Relaxed surfaces of MnIr5 (C2/m)

Miller indices refer to the conventional cell with roughly a = 4.7 Å, b = 8.1 Å, c = 4.7 Å, beta = 109.5°. A slab's termination, or an adsorbate's site, needn't be the most stable one. Unless it was free, the lattice is the bulk crystal's, which may come from another functional.

A (001) slab (40 Ir and 8 Mn atoms), relaxed in RPBE with the first 24 atoms held:
48
Lattice="8.1892 0 0 0 9.4646 0 0 0 21.0131" pbc="T T F"
Mn 4.095 0.789 5.811
Mn 0 3.165 5.775
Mn 4.095 5.522 5.811
Mn 0 7.897 5.775
Ir 1.337 0.779 5.956
Ir 6.852 0.779 5.956
Ir 2.746 3.187 5.956
Ir 5.443 3.187 5.956
Ir 1.337 5.512 5.956
Ir 6.852 5.512 5.956
Ir 2.746 7.92 5.956
Ir 5.443 7.92 5.956
Ir 1.349 2.351 8.149
Ir 4.095 2.351 8.149
Ir 6.841 2.351 8.149
Ir 0 4.717 8.149
Ir 2.746 4.717 8.149
Ir 5.443 4.717 8.149
Ir 1.349 7.083 8.149
Ir 4.095 7.083 8.149
Ir 6.841 7.083 8.149
Ir 0 9.449 8.149
Ir 2.746 9.449 8.149
Ir 5.443 9.449 8.149
Ir 2.729 1.544 10.349
Ir 5.46 1.544 10.349
Ir 2.729 6.277 10.349
Ir 5.46 6.277 10.349
Mn 0 1.531 10.367
Ir 1.367 3.922 10.35
Mn 4.095 3.921 10.365
Ir 6.822 3.922 10.35
Mn 0 6.263 10.367
Ir 1.367 8.655 10.35
Mn 4.095 8.654 10.365
Ir 6.822 8.655 10.35
Ir 1.351 0.774 12.522
Ir 4.095 0.764 12.5
Ir 6.838 0.774 12.522
Ir 0 3.133 12.498
Ir 2.745 3.143 12.521
Ir 5.444 3.143 12.521
Ir 1.351 5.507 12.522
Ir 4.095 5.497 12.5
Ir 6.838 5.507 12.522
Ir 0 7.865 12.498
Ir 2.745 7.875 12.521
Ir 5.444 7.875 12.521

A (001) slab with H added as an adsorbate (1 H, 40 Ir and 8 Mn atoms, net moment 0.1 μB), relaxed in RPBE with the first 24 atoms held:
49
Lattice="8.1892 0 0 0 9.4646 0 0 0 21.0131" pbc="T T F"
Ir 1.351 0.782 5.969
Ir 4.095 0.772 5.992
Ir 6.838 0.782 5.969
Ir 0 3.141 5.992
Ir 2.748 3.152 5.973
Ir 5.441 3.152 5.973
Ir 1.351 5.515 5.969
Ir 4.095 5.505 5.992
Ir 6.838 5.515 5.969
Ir 0 7.873 5.992
Ir 2.748 7.885 5.973
Ir 5.441 7.885 5.973
Mn 0 1.545 8.125
Ir 2.731 1.548 8.137
Ir 5.458 1.548 8.137
Ir 1.364 3.932 8.137
Mn 4.095 3.935 8.149
Ir 6.825 3.932 8.137
Mn 0 6.277 8.125
Ir 2.731 6.281 8.137
Ir 5.458 6.281 8.137
Ir 1.364 8.664 8.137
Mn 4.095 8.667 8.149
Ir 6.825 8.664 8.137
Ir 4.094 2.348 10.344
Ir 1.347 2.361 10.344
Ir 6.848 2.351 10.343
Ir 2.753 4.731 10.343
Ir 5.44 4.736 10.344
Ir 8.183 4.712 10.337
Ir 4.098 7.081 10.35
Ir 6.836 7.097 10.342
Ir 8.187 9.436 10.334
Ir 2.759 9.46 10.342
Ir 5.444 0 10.353
Ir 1.352 7.097 10.354
Ir 1.343 0.787 12.538
Ir 6.873 0.813 12.535
Ir 2.754 3.191 12.537
Ir 5.447 3.193 12.535
Ir 1.342 5.506 12.536
Ir 6.87 5.488 12.541
Ir 2.709 7.922 12.531
Ir 5.466 7.91 12.598
Mn 4.102 0.785 12.683
Mn 0.011 3.167 12.724
Mn 4.103 5.531 12.696
Mn 0.001 7.895 12.725
H 5.422 7.955 14.203

A (001) slab with H added as an adsorbate (1 H, 40 Ir and 8 Mn atoms), relaxed in RPBE with the first 24 atoms held:
49
Lattice="8.1892 0 0 0 9.4646 0 0 0 21.0131" pbc="T T F"
Ir 1.351 0.782 5.969
Ir 4.095 0.772 5.992
Ir 6.838 0.782 5.969
Ir 0 3.141 5.992
Ir 2.748 3.152 5.973
Ir 5.441 3.152 5.973
Ir 1.351 5.515 5.969
Ir 4.095 5.505 5.992
Ir 6.838 5.515 5.969
Ir 0 7.873 5.992
Ir 2.748 7.885 5.973
Ir 5.441 7.885 5.973
Mn 0 1.545 8.125
Ir 2.731 1.548 8.137
Ir 5.458 1.548 8.137
Ir 1.364 3.932 8.137
Mn 4.095 3.935 8.149
Ir 6.825 3.932 8.137
Mn 0 6.277 8.125
Ir 2.731 6.281 8.137
Ir 5.458 6.281 8.137
Ir 1.364 8.664 8.137
Mn 4.095 8.667 8.149
Ir 6.825 8.664 8.137
Ir 4.096 2.348 10.34
Ir 1.348 2.364 10.343
Ir 6.849 2.363 10.339
Ir 0.005 4.713 10.338
Ir 2.749 4.73 10.343
Ir 5.439 4.731 10.347
Ir 1.351 7.095 10.343
Ir 4.094 7.083 10.34
Ir 6.845 7.094 10.346
Ir 0.001 9.442 10.332
Ir 5.44 9.463 10.343
Ir 2.747 9.456 10.351
Ir 1.33 0.798 12.536
Ir 6.858 0.795 12.535
Ir 2.756 3.17 12.532
Ir 5.443 3.19 12.536
Ir 6.842 5.515 12.535
Ir 5.467 7.933 12.532
Ir 1.323 5.511 12.566
Ir 2.747 7.943 12.567
Mn 4.099 0.785 12.671
Mn 0.005 3.18 12.708
Mn 4.108 5.523 12.686
Mn 8.177 7.909 12.718
H 2.346 6.532 13.678

A (001) slab with CO added as an adsorbate (1 C, 40 Ir, 8 Mn and 1 O atoms, net moment 0.2 μB), relaxed in RPBE with the first 24 atoms held:
50
Lattice="8.1892 0 0 0 9.4646 0 0 0 21.0131" pbc="T T F"
Ir 1.351 0.782 5.969
Ir 4.095 0.772 5.992
Ir 6.838 0.782 5.969
Ir 0 3.141 5.992
Ir 2.748 3.152 5.973
Ir 5.441 3.152 5.973
Ir 1.351 5.515 5.969
Ir 4.095 5.505 5.992
Ir 6.838 5.515 5.969
Ir 0 7.873 5.992
Ir 2.748 7.885 5.973
Ir 5.441 7.885 5.973
Mn 0 1.545 8.125
Ir 2.731 1.548 8.137
Ir 5.458 1.548 8.137
Ir 1.364 3.932 8.137
Mn 4.095 3.935 8.149
Ir 6.825 3.932 8.137
Mn 0 6.277 8.125
Ir 2.731 6.281 8.137
Ir 5.458 6.281 8.137
Ir 1.364 8.664 8.137
Mn 4.095 8.667 8.149
Ir 6.825 8.664 8.137
Ir 4.094 2.345 10.341
Ir 1.349 2.361 10.337
Ir 6.85 2.352 10.337
Ir 2.755 4.73 10.342
Ir 5.439 4.738 10.343
Ir 8.184 4.717 10.329
Ir 1.353 7.101 10.35
Ir 8.184 9.438 10.335
Ir 2.761 9.459 10.342
Ir 4.1 7.086 10.352
Ir 6.833 7.098 10.352
Ir 5.445 9.458 10.366
Ir 1.344 0.797 12.536
Ir 6.889 0.842 12.531
Ir 2.756 3.187 12.532
Ir 5.446 3.19 12.531
Ir 1.347 5.501 12.531
Ir 6.886 5.465 12.533
Ir 2.682 7.922 12.527
Mn 4.097 0.796 12.652
Mn 0.011 3.17 12.727
Mn 4.097 5.52 12.662
Mn 0.021 7.89 12.688
Ir 5.479 7.907 12.724
C 5.472 7.895 14.579
O 5.465 7.895 15.744
